Relaxed structures from a DFT study of a Ge dangling bond (backed by three Ge) near the interface of GeO2 on Ge(111)

They can include metastable forms and reference structures, such as a clean host or a free molecule. Learned potentials proposed many of the starting structures, and made any amorphous part.

A periodic cell (Ge119H3O64, charge -1), relaxed in r2SCAN:
186
Lattice="12.0419 0 0 -2.007 10.4286 0 0.332 0.7601 27.855" pbc="T T T"
Ge 4.207 0.22 0.787
Ge 6.183 3.698 0.804
Ge 2.091 3.631 0.942
Ge 4.101 7.234 0.866
Ge 11.914 0.312 0.988
Ge -0.023 7.165 0.973
Ge 10.094 3.764 1.141
Ge 8.133 0.247 1.179
Ge 8.168 7.29 1.21
Ge 0.023 9.57 1.478
Ge 4.153 2.536 1.633
Ge 2.083 6.031 1.594
Ge 6.09 6.042 1.618
Ge 0.065 2.587 1.84
Ge 4.081 9.48 1.803
Ge 8.085 2.587 1.859
Ge 10.097 6.046 1.986
Ge 8.079 9.543 2.057
Ge 4.123 2.546 4.128
Ge 2.075 6.033 4.095
Ge 6.096 6.026 4.121
Ge 0.068 9.544 4.055
Ge 4.091 9.512 4.245
Ge 0.086 2.574 4.276
Ge 8.088 2.595 4.297
Ge 10.112 6.034 4.394
Ge 8.104 9.526 4.445
Ge 4.076 4.874 4.949
Ge 2.105 1.398 5.002
Ge 2.044 8.351 4.969
Ge 6.085 1.402 5.06
Ge 10.101 1.448 5.117
Ge 0.116 4.886 5.079
Ge 8.05 4.907 5.109
Ge 6.064 8.31 5.077
Ge 10.153 8.38 5.109
Ge 4.075 4.872 7.421
Ge 2.1 1.399 7.484
Ge 6.096 1.415 7.509
Ge 10.1 1.442 7.548
Ge 0.108 4.874 7.523
Ge 2.061 8.346 7.461
Ge 6.07 8.326 7.529
Ge 8.059 4.903 7.558
Ge 10.129 8.365 7.569
Ge 4.097 0.238 8.299
Ge 8.094 0.232 8.315
Ge 12.107 0.272 8.328
Ge 2.109 3.714 8.341
Ge 6.036 3.73 8.34
Ge 10.097 3.77 8.324
Ge 4.049 7.161 8.312
Ge 0.084 7.177 8.352
Ge 8.079 7.214 8.393
Ge 2.121 3.724 10.82
Ge 6.031 3.732 10.799
Ge 10.081 3.781 10.763
Ge 4.072 7.136 10.784
Ge 0.067 7.156 10.799
Ge 2.119 10.67 10.751
Ge 6.102 10.67 10.767
Ge 10.097 10.712 10.776
Ge 8.061 7.197 10.872
Ge 0.083 9.512 11.442
Ge 0.053 2.63 11.544
Ge 8.059 2.585 11.5
Ge 4.104 9.456 11.546
Ge 4.077 2.507 11.727
Ge 2.068 6.033 11.71
Ge 6.037 6.009 11.741
Ge 10.079 6.065 11.692
Ge 8.098 9.537 11.655
Ge 0.079 9.482 13.835
Ge 8.065 2.755 13.908
Ge 0.045 2.657 13.979
Ge 4.172 9.434 13.988
Ge 8.124 9.556 14.139
Ge 6.135 5.876 14.25
Ge 9.92 5.995 14.169
Ge 2.028 6.051 14.216
Ge 4.077 2.433 14.255
Ge 10.021 1.543 14.646
Ge 1.908 1.297 14.732
Ge 6.261 1.312 14.722
Ge 10.18 8.369 14.778
Ge 2.074 8.472 14.784
Ge -0.051 4.941 14.928
Ge 6.165 8.258 14.875
Ge 3.978 4.761 15.027
Ge 8.077 4.783 15.335
O 6.859 0.761 16.334
O 9.923 2.115 16.348
O 1.286 1.071 16.411
O 10.622 8.576 16.526
O 1.93 8.967 16.525
O 6.497 8.297 16.662
O 3.763 4.354 16.766
O 4.019 7.302 17.246
Ge -1.276 10.115 17.334
Ge 0.21 5.219 17.389
O 1.463 6.436 17.579
O 6.234 5.635 17.718
Ge 5.658 7.286 17.81
Ge 2.433 7.839 17.768
Ge 10.168 1.468 17.927
O 9.153 10.458 17.945
Ge 6.989 1.273 17.978
O 6.307 2.88 18.038
O 1.156 3.884 18.107
Ge 2.899 3.875 18.184
O 10.947 5.84 18.4
O 3.283 2.197 18.534
O 8.6 1.165 18.64
O -0.103 9.995 18.631
O 10.985 2.733 18.816
Ge 6.806 4.371 18.771
O 8.539 4.393 18.915
O 4.057 10.531 18.856
O 8.576 7.207 19.282
Ge 9.543 5.742 19.403
O 2.454 8.363 19.429
Ge 2.487 0.976 19.504
O 3.475 4.885 19.516
O 5.821 7.826 19.462
Ge 3.091 9.846 20.108
Ge 7.363 7.953 20.298
O 1.137 1.529 20.449
Ge 11.784 2.561 20.36
O 6.152 4.401 20.401
O 7.712 9.652 20.367
O 1.748 10.857 20.576
Ge 4.488 4.621 20.901
O 0.292 4.082 20.993
O 9.941 5.584 21.089
O 10.49 1.91 21.352
O 4.052 9.57 21.53
O 0.442 6.763 21.686
Ge 7.93 10.729 21.71
O 3.94 3.26 21.863
Ge -0.571 5.319 21.893
O 4.514 6.04 21.916
O 7.228 7.143 21.853
O 0.223 9.547 22.589
O 9.258 9.995 22.591
O 6.431 10.812 22.591
Ge 5.868 6.656 22.839
Ge 0.803 7.926 22.918
Ge 3.889 9.039 23.181
H 11.229 4.943 23.333
O 2.495 7.99 23.305
O 2.054 1.847 23.406
H 8.591 0.684 23.499
Ge 3.367 2.999 23.482
O 5.242 8.052 23.679
O 6.354 5.423 24.024
Ge 0.032 10.62 23.96
O 2.749 4.485 24.178
O -0.129 7.47 24.334
Ge 9.165 9.807 24.302
O 3.967 10.36 24.335
O 8.732 8.147 24.537
O 4.62 2.422 24.576
O -1.346 10.28 24.955
O 7.968 10.905 24.951
O 1.288 10.342 25.149
Ge 4.787 0.807 25.27
O 9.929 3.123 25.751
Ge 2.907 5.082 25.809
Ge 6.157 5.489 25.773
Ge 0.398 6.777 25.829
O -0.154 5.119 25.908
O 9.214 5.795 25.877
O 2.131 6.641 25.948
Ge 8.474 7.356 26.051
O 4.506 5.541 26.289
O 6.772 7.043 26.303
Ge 10.101 1.495 26.365
Ge 10.327 4.623 26.579
O 6.83 4.28 26.867
O 5.187 0.941 26.95
O 2.344 3.974 27.034
O -0.182 7.798 27.101
O 11.648 1.36 27.17
H 4.416 8.156 27.205
O 8.688 0.998 27.259
O 8.916 8.424 27.343

A periodic cell (Ge119H3O64, charge +1), relaxed in r2SCAN:
186
Lattice="12.0419 0 0 -2.007 10.4286 0 0.332 0.7601 27.855" pbc="T T T"
Ge 4.215 0.208 0.788
Ge 6.198 3.691 0.822
Ge 2.102 3.625 0.931
Ge 4.114 7.229 0.865
Ge 11.918 0.304 0.989
Ge -0.007 7.157 0.976
Ge 10.103 3.757 1.135
Ge 8.142 0.241 1.179
Ge 8.185 7.282 1.213
Ge 0.03 9.562 1.474
Ge 4.161 2.528 1.623
Ge 2.098 6.025 1.588
Ge 6.104 6.041 1.615
Ge 0.075 2.583 1.827
Ge 4.091 9.472 1.801
Ge 8.102 2.579 1.862
Ge 10.112 6.035 1.983
Ge 8.085 9.534 2.055
Ge 0.075 9.538 4.05
Ge 4.13 2.538 4.117
Ge 2.085 6.026 4.088
Ge 6.105 6.022 4.118
Ge 4.098 9.505 4.244
Ge 0.096 2.569 4.264
Ge 8.098 2.586 4.297
Ge 10.122 6.026 4.39
Ge 8.111 9.519 4.442
Ge 4.085 4.867 4.937
Ge 2.112 1.393 4.99
Ge 6.091 1.397 5.049
Ge 2.05 8.341 4.963
Ge 10.113 1.442 5.104
Ge 0.124 4.879 5.069
Ge 8.059 4.9 5.098
Ge 6.071 8.305 5.073
Ge 10.16 8.372 5.098
Ge 4.077 4.866 7.41
Ge 2.103 1.394 7.471
Ge 6.096 1.406 7.498
Ge 10.11 1.433 7.535
Ge 0.116 4.869 7.515
Ge 8.063 4.897 7.548
Ge 2.062 8.342 7.457
Ge 6.072 8.319 7.525
Ge 10.135 8.362 7.558
Ge 4.097 0.234 8.288
Ge 8.101 0.232 8.293
Ge 12.114 0.266 8.318
Ge 2.114 3.707 8.332
Ge 6.04 3.724 8.319
Ge 10.101 3.763 8.3
Ge 0.08 7.168 8.345
Ge 4.052 7.151 8.302
Ge 8.087 7.209 8.372
Ge 10.098 3.767 10.744
Ge 6.104 10.647 10.745
Ge 2.113 10.662 10.738
Ge 2.125 3.72 10.81
Ge 6.011 3.716 10.784
Ge 4.046 7.148 10.774
Ge 0.091 7.159 10.799
Ge 10.104 10.704 10.765
Ge 8.064 7.212 10.855
Ge 8.06 2.581 11.43
Ge 0.062 2.617 11.536
Ge 0.083 9.512 11.458
Ge 4.101 9.463 11.536
Ge 10.076 6.055 11.64
Ge 4.067 2.492 11.724
Ge 2.068 6.019 11.729
Ge 6.041 6.008 11.678
Ge 8.103 9.547 11.656
Ge 8.047 2.549 13.869
Ge 0.086 9.486 13.851
Ge 0.056 2.647 13.965
Ge 4.138 9.432 13.97
Ge 8.109 9.565 14.14
Ge 4.046 2.422 14.25
Ge 5.915 5.99 14.227
Ge 1.994 6.066 14.239
Ge 10.084 6.07 14.162
Ge 8.01 4.864 14.506
Ge 10.069 1.539 14.714
Ge 1.892 1.287 14.772
Ge 6.179 1.272 14.792
Ge 10.17 8.436 14.819
Ge 2.068 8.478 14.822
Ge 6.138 8.343 14.921
Ge -0.02 4.87 15.013
Ge 3.885 4.713 15.067
O 6.894 0.743 16.347
O 1.253 1.088 16.436
O 9.88 2.167 16.378
O 2.041 9.023 16.54
O 10.608 8.6 16.553
O 6.472 8.324 16.686
O 3.763 4.302 16.79
O 4.03 7.213 17.252
O 1.409 6.532 17.398
Ge -1.302 10.135 17.382
Ge 0.235 5.235 17.456
O 6.328 5.616 17.579
Ge 5.677 7.234 17.806
Ge 2.47 7.839 17.768
O 9.108 10.48 17.925
Ge 6.982 1.261 18.004
Ge 10.155 1.514 17.968
O 6.311 2.876 17.985
Ge 2.939 3.843 18.247
O 1.201 3.956 18.206
O 10.973 5.885 18.422
O 3.274 2.158 18.559
O 8.589 1.201 18.674
Ge 6.839 4.369 18.704
O 8.581 4.402 18.75
O -0.117 9.986 18.652
O 11.033 2.755 18.823
O 4.041 10.512 18.854
O 8.585 7.18 19.303
Ge 9.549 5.716 19.403
O 2.469 8.331 19.43
O 3.568 4.875 19.52
O 5.83 7.713 19.469
Ge 2.485 0.947 19.556
Ge 3.104 9.814 20.131
O 6.232 4.439 20.343
Ge 7.364 7.917 20.322
Ge 11.778 2.549 20.404
O 7.656 9.626 20.353
O 1.126 1.508 20.474
O 1.757 10.818 20.601
Ge 4.578 4.614 20.916
O 0.291 4.053 21.063
O 9.908 5.46 21.076
O 10.441 1.877 21.309
O 4.084 9.528 21.527
O 0.366 6.756 21.685
Ge 7.891 10.698 21.705
O 4.049 3.242 21.865
Ge -0.608 5.295 21.929
O 4.575 6.03 21.919
O 7.256 7.146 21.89
O 0.205 9.537 22.581
O 9.23 9.974 22.57
O 6.4 10.796 22.593
Ge 5.9 6.651 22.881
Ge 0.778 7.916 22.912
O 2.483 7.96 23.248
Ge 3.884 9.007 23.187
O 2.117 1.847 23.358
H 11.167 4.946 23.369
H 8.568 0.666 23.501
Ge 3.431 2.992 23.479
O 5.234 8.029 23.71
Ge 0.045 10.631 23.941
O 6.384 5.411 24.052
O 2.812 4.482 24.166
O -0.125 7.465 24.346
Ge 9.168 9.81 24.288
O 3.96 10.332 24.33
O 8.76 8.147 24.542
O 4.656 2.409 24.599
O -1.351 10.332 24.92
O 7.964 10.894 24.948
O 1.286 10.334 25.14
Ge 4.793 0.785 25.274
O 9.95 3.116 25.749
Ge 2.941 5.077 25.802
Ge 6.185 5.485 25.8
Ge 0.425 6.769 25.831
O -0.13 5.113 25.92
O 9.232 5.79 25.874
O 2.159 6.634 25.929
Ge 8.501 7.354 26.055
O 4.532 5.529 26.316
O 6.8 7.041 26.323
Ge 10.109 1.485 26.36
Ge 10.344 4.617 26.572
O 6.86 4.277 26.895
O 5.191 0.9 26.958
O 2.361 3.973 27.027
O -0.149 7.793 27.105
O 11.653 1.34 27.175
H 4.432 8.151 27.205
O 8.698 0.999 27.264
O 8.948 8.414 27.354

A periodic cell (Ge119H3O64, net moment 1 μB), relaxed in r2SCAN:
186
Lattice="12.0419 0 0 -2.007 10.4286 0 0.332 0.7601 27.855" pbc="T T T"
Ge 4.213 0.21 0.782
Ge 6.194 3.692 0.81
Ge 2.1 3.625 0.928
Ge 4.111 7.228 0.86
Ge 11.919 0.304 0.982
Ge -0.011 7.157 0.97
Ge 10.101 3.757 1.133
Ge 8.14 0.241 1.173
Ge 8.18 7.283 1.207
Ge 0.028 9.562 1.471
Ge 4.159 2.528 1.621
Ge 2.094 6.024 1.586
Ge 6.1 6.038 1.611
Ge 0.073 2.582 1.826
Ge 4.09 9.472 1.796
Ge 8.097 2.579 1.856
Ge 10.108 6.037 1.98
Ge 8.085 9.536 2.051
Ge 0.073 9.538 4.047
Ge 4.129 2.539 4.116
Ge 2.083 6.026 4.086
Ge 6.103 6.021 4.114
Ge 4.097 9.505 4.239
Ge 0.094 2.568 4.263
Ge 8.096 2.588 4.292
Ge 10.12 6.027 4.387
Ge 8.11 9.52 4.439
Ge 4.083 4.867 4.937
Ge 2.11 1.393 4.99
Ge 6.09 1.397 5.049
Ge 2.049 8.344 4.958
Ge 10.11 1.443 5.105
Ge 0.122 4.879 5.069
Ge 8.057 4.901 5.099
Ge 6.07 8.304 5.069
Ge 10.158 8.373 5.099
Ge 4.078 4.866 7.41
Ge 2.062 8.342 7.449
Ge 2.103 1.395 7.472
Ge 6.098 1.408 7.498
Ge 10.107 1.437 7.536
Ge 0.113 4.869 7.513
Ge 8.062 4.898 7.548
Ge 6.073 8.319 7.52
Ge 10.133 8.36 7.559
Ge 4.098 0.233 8.286
Ge 8.1 0.227 8.294
Ge 12.112 0.267 8.317
Ge 2.113 3.708 8.331
Ge 6.039 3.725 8.326
Ge 10.1 3.765 8.308
Ge 0.085 7.171 8.342
Ge 4.049 7.155 8.296
Ge 8.084 7.208 8.381
Ge 10.09 3.774 10.749
Ge 2.116 10.665 10.737
Ge 6.104 10.657 10.744
Ge 2.124 3.72 10.81
Ge 6.022 3.723 10.788
Ge 4.056 7.141 10.766
Ge 0.078 7.156 10.791
Ge 10.101 10.706 10.765
Ge 8.062 7.202 10.863
Ge 0.083 9.51 11.444
Ge 0.058 2.623 11.533
Ge 8.06 2.579 11.457
Ge 4.103 9.458 11.528
Ge 8.101 9.541 11.648
Ge 4.073 2.498 11.719
Ge 2.067 6.025 11.712
Ge 6.031 6.011 11.7
Ge 10.08 6.06 11.663
Ge 0.084 9.485 13.838
Ge 8.058 2.619 13.873
Ge 0.051 2.647 13.965
Ge 4.152 9.431 13.965
Ge 8.118 9.555 14.133
Ge 4.063 2.427 14.247
Ge 5.997 5.948 14.217
Ge 10.028 6.04 14.154
Ge 2.01 6.058 14.22
Ge 1.903 1.292 14.748
Ge 10.05 1.533 14.68
Ge 6.217 1.284 14.755
Ge 10.178 8.404 14.796
Ge 2.072 8.474 14.795
Ge 8.036 4.824 14.896
Ge 6.147 8.306 14.893
Ge 3.929 4.737 15.042
Ge -0.029 4.897 14.97
O 6.877 0.742 16.338
O 1.271 1.082 16.42
O 9.902 2.145 16.36
O 10.616 8.591 16.537
O 2.006 9.004 16.524
O 6.483 8.318 16.668
O 3.77 4.321 16.773
O 4.029 7.242 17.246
Ge 0.229 5.222 17.418
O 1.433 6.495 17.449
Ge -1.287 10.128 17.355
O 6.303 5.623 17.615
Ge 5.675 7.253 17.797
Ge 2.459 7.839 17.757
Ge 10.165 1.496 17.945
O 9.133 10.473 17.933
Ge 6.989 1.263 17.985
O 6.311 2.875 17.998
O 1.189 3.927 18.165
Ge 2.929 3.853 18.212
O 10.975 5.865 18.413
O 3.285 2.171 18.543
O -0.106 9.988 18.635
O 8.598 1.187 18.653
Ge 6.831 4.369 18.715
O 11.016 2.747 18.817
O 8.57 4.397 18.792
O 4.056 10.519 18.856
O 8.592 7.188 19.293
Ge 9.553 5.72 19.393
O 2.465 8.342 19.42
Ge 2.49 0.956 19.526
O 3.536 4.877 19.511
O 5.833 7.746 19.459
Ge 3.101 9.823 20.115
Ge 7.368 7.926 20.305
O 7.677 9.632 20.349
Ge 11.786 2.551 20.381
O 6.208 4.431 20.353
O 1.135 1.514 20.456
O 1.757 10.831 20.585
Ge 4.55 4.617 20.9
O 0.298 4.058 21.037
O 9.92 5.491 21.073
O 10.467 1.886 21.322
O 4.071 9.537 21.522
O 0.392 6.756 21.679
Ge 7.907 10.707 21.697
O 4.018 3.248 21.857
Ge -0.594 5.298 21.91
O 4.556 6.031 21.911
O 7.249 7.146 21.872
O 0.212 9.537 22.575
O 9.238 9.974 22.57
O 6.41 10.802 22.578
Ge 5.891 6.651 22.858
Ge 0.787 7.916 22.908
Ge 3.885 9.013 23.179
O 2.487 7.966 23.265
O 2.098 1.845 23.364
H 11.189 4.944 23.351
H 8.57 0.677 23.484
Ge 3.412 2.993 23.47
O 5.237 8.034 23.693
Ge 0.042 10.626 23.938
O 6.377 5.414 24.035
O 2.791 4.479 24.162
O -0.127 7.466 24.336
Ge 9.167 9.807 24.286
O 3.963 10.338 24.325
O 8.754 8.144 24.535
O 4.645 2.411 24.582
O -1.348 10.314 24.922
O 7.967 10.897 24.942
O 1.288 10.334 25.133
Ge 4.791 0.79 25.266
O 9.943 3.116 25.744
Ge 2.93 5.076 25.797
Ge 6.177 5.485 25.783
Ge 0.415 6.77 25.824
O -0.139 5.113 25.908
O 9.226 5.789 25.87
O 2.149 6.634 25.927
Ge 8.493 7.353 26.049
O 4.524 5.534 26.296
O 6.791 7.041 26.308
Ge 10.108 1.486 26.356
Ge 10.339 4.616 26.571
O 5.189 0.912 26.948
O 6.849 4.276 26.878
O 2.357 3.971 27.022
O -0.159 7.792 27.098
O 11.653 1.344 27.165
H 4.426 8.149 27.2
O 8.696 0.996 27.256
O 8.938 8.416 27.345

A periodic cell (Ge119H3O64, charge +1), relaxed in HSE06:
186
Lattice="12.0419 0 0 -2.007 10.4286 0 0.332 0.7601 27.855" pbc="T T T"
Ge 4.21 0.202 0.803
Ge 6.196 3.687 0.826
Ge 2.104 3.623 0.942
Ge 4.115 7.222 0.876
Ge 11.918 0.298 0.996
Ge -0.002 7.154 0.989
Ge 10.103 3.752 1.139
Ge 8.143 0.239 1.186
Ge 8.186 7.271 1.226
Ge 0.029 9.559 1.49
Ge 4.163 2.524 1.633
Ge 2.1 6.021 1.605
Ge 6.104 6.032 1.626
Ge 0.075 2.579 1.831
Ge 4.093 9.467 1.806
Ge 8.101 2.577 1.869
Ge 10.117 6.029 1.992
Ge 8.085 9.527 2.063
Ge 4.132 2.535 4.124
Ge 2.088 6.022 4.1
Ge 6.107 6.017 4.125
Ge 0.076 9.534 4.057
Ge 4.099 9.501 4.248
Ge 0.098 2.563 4.267
Ge 8.099 2.584 4.301
Ge 10.127 6.021 4.399
Ge 8.113 9.514 4.45
Ge 4.088 4.862 4.942
Ge 2.115 1.389 4.994
Ge 2.052 8.339 4.967
Ge 6.094 1.394 5.05
Ge 10.115 1.438 5.104
Ge 0.128 4.873 5.073
Ge 8.062 4.897 5.102
Ge 6.072 8.3 5.073
Ge 10.164 8.368 5.102
Ge 4.08 4.862 7.411
Ge 2.106 1.391 7.471
Ge 6.1 1.402 7.497
Ge 10.114 1.43 7.533
Ge 0.12 4.862 7.516
Ge 8.066 4.893 7.549
Ge 2.065 8.338 7.457
Ge 6.075 8.315 7.523
Ge 10.139 8.358 7.559
Ge 4.101 0.23 8.284
Ge 8.105 0.227 8.284
Ge 12.118 0.263 8.315
Ge 2.119 3.703 8.331
Ge 6.043 3.72 8.318
Ge 10.104 3.759 8.297
Ge 4.055 7.148 8.299
Ge 0.086 7.163 8.341
Ge 8.09 7.206 8.37
Ge 10.102 3.762 10.738
Ge 6.111 10.643 10.732
Ge 2.118 10.66 10.732
Ge 2.131 3.717 10.806
Ge 6.014 3.71 10.78
Ge 4.051 7.144 10.767
Ge 0.099 7.153 10.791
Ge 8.068 7.209 10.849
Ge 10.108 10.701 10.762
Ge 8.064 2.574 11.423
Ge 0.089 9.506 11.445
Ge 0.068 2.616 11.529
Ge 4.109 9.462 11.52
Ge 10.082 6.052 11.629
Ge 8.108 9.543 11.646
Ge 4.071 2.488 11.72
Ge 2.076 6.015 11.723
Ge 6.046 6.003 11.671
Ge 0.094 9.479 13.838
Ge 8.049 2.533 13.859
Ge 0.064 2.653 13.957
Ge 4.147 9.434 13.95
Ge 10.099 6.074 14.139
Ge 8.112 9.564 14.125
Ge 4.045 2.415 14.24
Ge 5.905 5.988 14.215
Ge 2.001 6.069 14.228
Ge 8.014 4.867 14.448
Ge 10.079 1.54 14.703
Ge 1.893 1.277 14.76
Ge 6.175 1.269 14.788
Ge 10.172 8.435 14.801
Ge 2.083 8.481 14.811
Ge 6.139 8.341 14.907
Ge -0.012 4.876 15.008
Ge 3.88 4.703 15.067
O 6.855 0.75 16.352
O 1.255 1.058 16.414
O 9.9 2.159 16.364
O 10.596 8.598 16.532
O 2.095 9.036 16.52
O 6.444 8.318 16.669
O 3.739 4.301 16.786
O 4.022 7.188 17.287
Ge 0.235 5.277 17.443
O 1.359 6.608 17.386
Ge -1.315 10.123 17.366
O 6.336 5.626 17.595
Ge 5.676 7.236 17.805
Ge 2.477 7.86 17.762
O 9.097 10.472 17.891
Ge 6.98 1.275 17.999
Ge 10.16 1.507 17.952
O 6.341 2.896 17.969
Ge 2.926 3.842 18.245
O 1.199 4.014 18.196
O 10.943 5.884 18.38
O 3.218 2.153 18.537
O 8.592 1.208 18.64
O -0.149 9.991 18.648
Ge 6.846 4.378 18.712
O 11.045 2.72 18.824
O 8.578 4.44 18.78
O 4.046 10.571 18.898
O 8.604 7.221 19.316
Ge 9.553 5.753 19.403
O 2.481 8.37 19.412
Ge 2.457 0.943 19.549
O 3.562 4.836 19.535
O 5.85 7.731 19.454
Ge 3.095 9.843 20.138
O 6.22 4.415 20.337
Ge 7.368 7.939 20.321
Ge 11.765 2.544 20.413
O 7.625 9.648 20.379
O 1.113 1.511 20.473
O 1.734 10.828 20.582
Ge 4.579 4.593 20.923
O 0.27 4.049 21.063
O 9.929 5.504 21.068
O 10.437 1.885 21.324
O 4.046 9.56 21.547
O 0.385 6.749 21.703
Ge 7.863 10.722 21.723
O 4.065 3.235 21.885
Ge -0.604 5.3 21.929
O 4.59 6.008 21.918
O 7.248 7.139 21.869
O 0.206 9.525 22.594
O 9.183 9.974 22.584
O 6.382 10.858 22.612
Ge 5.907 6.644 22.871
Ge 0.786 7.911 22.923
Ge 3.883 9.006 23.194
O 2.486 7.965 23.252
O 2.128 1.838 23.357
H 11.159 4.946 23.366
H 8.559 0.693 23.526
Ge 3.439 2.977 23.488
O 5.243 8.032 23.675
Ge 0.043 10.629 23.939
O 6.392 5.424 24.055
O 2.816 4.452 24.186
Ge 9.159 9.812 24.297
O -0.109 7.46 24.354
O 3.953 10.3 24.365
O 4.663 2.38 24.59
O 8.78 8.149 24.567
O -1.36 10.347 24.902
O 7.96 10.886 24.969
O 1.281 10.335 25.132
Ge 4.789 0.77 25.286
O 9.969 3.111 25.762
Ge 2.943 5.07 25.807
Ge 6.186 5.486 25.799
Ge 0.431 6.772 25.84
O -0.139 5.127 25.933
O 9.221 5.78 25.897
O 2.158 6.62 25.923
Ge 8.501 7.346 26.064
O 4.534 5.528 26.295
O 6.802 7.037 26.319
Ge 10.113 1.484 26.37
Ge 10.344 4.615 26.575
O 6.843 4.284 26.902
O 5.154 0.896 26.97
O 2.368 3.986 27.042
O -0.118 7.793 27.118
O 11.647 1.317 27.188
H 4.43 8.138 27.214
O 8.705 1.018 27.279
O 8.951 8.382 27.372

A periodic cell (Ge119H3O64, net moment 1 μB), relaxed in HSE06:
186
Lattice="12.0419 0 0 -2.007 10.4286 0 0.332 0.7601 27.855" pbc="T T T"
Ge 4.208 0.204 0.805
Ge 6.192 3.688 0.822
Ge 2.101 3.623 0.947
Ge 4.112 7.221 0.878
Ge 11.918 0.299 0.997
Ge -0.006 7.155 0.99
Ge 10.101 3.753 1.144
Ge 8.141 0.239 1.188
Ge 8.181 7.272 1.227
Ge 0.028 9.56 1.495
Ge 4.161 2.524 1.64
Ge 2.097 6.02 1.611
Ge 6.101 6.031 1.631
Ge 0.073 2.578 1.838
Ge 4.091 9.468 1.81
Ge 8.096 2.577 1.871
Ge 10.113 6.031 1.997
Ge 8.084 9.529 2.066
Ge 4.13 2.536 4.13
Ge 2.085 6.022 4.105
Ge 6.105 6.016 4.129
Ge 0.074 9.535 4.061
Ge 0.095 2.563 4.273
Ge 8.097 2.586 4.305
Ge 4.099 9.502 4.251
Ge 10.124 6.022 4.403
Ge 8.111 9.515 4.453
Ge 2.112 1.389 5.001
Ge 4.086 4.862 4.95
Ge 2.05 8.341 4.97
Ge 6.092 1.394 5.059
Ge 10.112 1.439 5.113
Ge 0.126 4.873 5.081
Ge 8.059 4.898 5.111
Ge 6.071 8.299 5.078
Ge 10.161 8.37 5.11
Ge 4.081 4.862 7.419
Ge 2.105 1.391 7.479
Ge 6.101 1.405 7.506
Ge 10.111 1.433 7.542
Ge 0.117 4.863 7.523
Ge 2.065 8.339 7.457
Ge 6.075 8.314 7.527
Ge 8.065 4.894 7.558
Ge 10.135 8.356 7.568
Ge 4.101 0.231 8.291
Ge 12.115 0.263 8.323
Ge 2.117 3.704 8.338
Ge 6.042 3.721 8.334
Ge 10.103 3.76 8.314
Ge 0.089 7.166 8.345
Ge 4.051 7.151 8.301
Ge 6.097 10.652 8.294
Ge 8.087 7.205 8.387
Ge 2.12 10.662 10.739
Ge 6.111 10.653 10.741
Ge 2.129 3.718 10.814
Ge 6.024 3.718 10.793
Ge 10.092 3.768 10.753
Ge 0.084 7.15 10.792
Ge 4.06 7.136 10.766
Ge 10.105 10.703 10.77
Ge 8.065 7.197 10.865
Ge 0.089 9.504 11.44
Ge 0.063 2.621 11.534
Ge 8.063 2.572 11.458
Ge 4.111 9.456 11.519
Ge 8.105 9.536 11.646
Ge 4.076 2.494 11.723
Ge 2.074 6.023 11.714
Ge 6.034 6.006 11.701
Ge 10.085 6.055 11.659
Ge 0.093 9.477 13.833
Ge 8.06 2.61 13.874
Ge 0.059 2.652 13.965
Ge 4.163 9.431 13.951
Ge 10.037 6.039 14.142
Ge 8.122 9.552 14.127
Ge 4.064 2.42 14.245
Ge 5.995 5.942 14.214
Ge 2.018 6.06 14.218
Ge 1.904 1.283 14.743
Ge 10.059 1.531 14.674
Ge 6.216 1.279 14.758
Ge 10.183 8.4 14.786
Ge 2.09 8.477 14.792
Ge 8.043 4.823 14.88
Ge 6.148 8.301 14.886
Ge 3.928 4.728 15.047
Ge -0.021 4.904 14.971
O 6.832 0.741 16.351
O 1.274 1.054 16.405
O 9.925 2.135 16.351
O 10.607 8.59 16.523
O 2.071 9.021 16.511
O 6.449 8.313 16.66
O 3.747 4.317 16.773
O 4.02 7.204 17.293
Ge -1.298 10.116 17.346
Ge 0.229 5.264 17.411
O 1.37 6.583 17.436
O 6.316 5.633 17.639
Ge 5.673 7.252 17.803
Ge 2.467 7.86 17.758
Ge 10.171 1.489 17.935
O 9.125 10.465 17.91
Ge 6.989 1.275 17.985
O 6.347 2.894 17.981
Ge 2.92 3.851 18.216
O 1.19 3.989 18.166
O 10.946 5.861 18.381
O 3.233 2.165 18.53
O 8.602 1.193 18.624
O -0.134 9.993 18.636
Ge 6.841 4.375 18.728
O 11.03 2.715 18.822
O 8.57 4.432 18.831
O 4.066 10.584 18.915
O 8.61 7.227 19.314
Ge 9.558 5.756 19.401
O 2.481 8.382 19.409
Ge 2.465 0.952 19.527
O 3.535 4.838 19.531
O 5.852 7.761 19.453
Ge 3.095 9.853 20.131
Ge 7.371 7.946 20.312
Ge 11.773 2.545 20.394
O 6.199 4.4 20.351
O 7.644 9.652 20.384
O 1.123 1.516 20.46
O 1.734 10.838 20.576
Ge 4.555 4.593 20.912
O 0.276 4.052 21.047
O 9.941 5.535 21.072
O 10.461 1.892 21.339
O 4.035 9.57 21.552
O 0.41 6.747 21.705
Ge 7.88 10.729 21.724
O 4.035 3.24 21.883
Ge -0.59 5.303 21.917
O 4.574 6.006 21.916
O 7.242 7.138 21.86
O 0.212 9.524 22.598
O 9.194 9.976 22.592
O 6.398 10.864 22.614
Ge 5.9 6.641 22.856
Ge 0.794 7.91 22.926
Ge 3.886 9.011 23.194
O 2.49 7.97 23.274
O 2.111 1.836 23.371
H 11.181 4.942 23.355
H 8.576 0.702 23.526
Ge 3.422 2.977 23.485
O 5.246 8.033 23.667
Ge 0.041 10.624 23.944
O 6.385 5.425 24.047
O 2.799 4.448 24.19
Ge 9.16 9.808 24.302
O -0.11 7.459 24.352
O 3.957 10.303 24.37
O 4.655 2.38 24.58
O 8.776 8.146 24.567
O -1.357 10.331 24.913
O 7.965 10.885 24.973
O 1.283 10.336 25.134
Ge 4.789 0.774 25.285
O 9.963 3.112 25.763
Ge 2.934 5.068 25.809
Ge 6.179 5.486 25.791
Ge 0.424 6.771 25.841
O -0.146 5.127 25.931
O 9.215 5.779 25.899
O 2.15 6.618 25.928
Ge 8.493 7.344 26.064
O 4.526 5.531 26.284
O 6.795 7.036 26.311
Ge 10.11 1.485 26.373
Ge 10.34 4.615 26.581
O 6.833 4.283 26.894
O 5.152 0.909 26.968
O 2.365 3.983 27.045
O -0.126 7.793 27.118
O 11.646 1.324 27.187
H 4.427 8.137 27.216
O 8.701 1.017 27.278
O 8.942 8.383 27.37
